Relaxed structures: Fm-3m CdF2(111) on R-3m CdCl2(0001)

1 cell of CdF2(111) on 1 of CdCl2(0001), with [1-10] along [1-210]; the film is strained by +1.0% and +1.0% in the plane and −1.1% along its normal. The learned potential PET-MAD placed the film on the substrate, for up to three pairs of terminations. DFT then relaxed up to 6 Å on each side of the interface, with the rest of the substrate held and the rest of the film rigid, and the same atoms of each slab alone.

The interface (10 Cd, 8 Cl and 12 F atoms), relaxed in r2SCAN+rVV10:
30
Lattice="3.8401 0 0 -1.9201 3.3256 0 0 0 53.76" pbc="T T F"
Cl 1.917 1.107 7.147
Cd 1.918 3.325 8.591
Cl -0.002 2.217 10.026
Cl 0 0 12.988
Cd 0 2.217 14.428
Cl 1.92 1.109 15.867
Cl 0 2.217 18.78
Cd 1.92 1.109 20.22
Cl 0 0 21.659
Cl 1.919 1.112 24.636
Cd -0.002 0.004 26.07
Cl -0.003 2.221 27.484
F 3.828 0.008 29.773
Cd -0.013 2.225 30.522
F 1.908 1.116 31.279
F -0.015 2.227 32.828
Cd 1.905 1.118 33.578
F 3.825 0.01 34.337
F 1.907 1.117 35.876
Cd 3.827 0.009 36.637
F -0.013 2.226 37.399
F 3.827 0.009 38.948
Cd -0.013 2.226 39.709
F 1.907 1.117 40.471
F -0.012 2.225 42.005
Cd 1.909 1.117 42.773
F 3.83 0.01 43.517
F 1.908 1.119 45.062
Cd 3.83 0.011 45.838
F -0.013 2.23 46.594

The strained slab of Fm-3m CdF2(111) alone (6 Cd and 12 F atoms), relaxed in r2SCAN+rVV10:
18
Lattice="3.8401 0 0 -1.9201 3.3256 0 0 0 30.24" pbc="T T F"
F 3.828 0.008 6.71
Cd -0.012 2.225 7.468
F 1.908 1.116 8.221
F -0.012 2.224 9.772
Cd 1.908 1.116 10.526
F 3.828 0.008 11.279
F 1.908 1.116 12.821
Cd 3.828 0.007 13.582
F -0.012 2.224 14.344
F 3.828 0.007 15.893
Cd -0.012 2.224 16.655
F 1.908 1.116 17.417
F -0.011 2.224 18.95
Cd 1.91 1.116 19.718
F 3.831 0.009 20.463
F 1.908 1.117 22.007
Cd 3.83 0.01 22.783
F -0.012 2.228 23.539
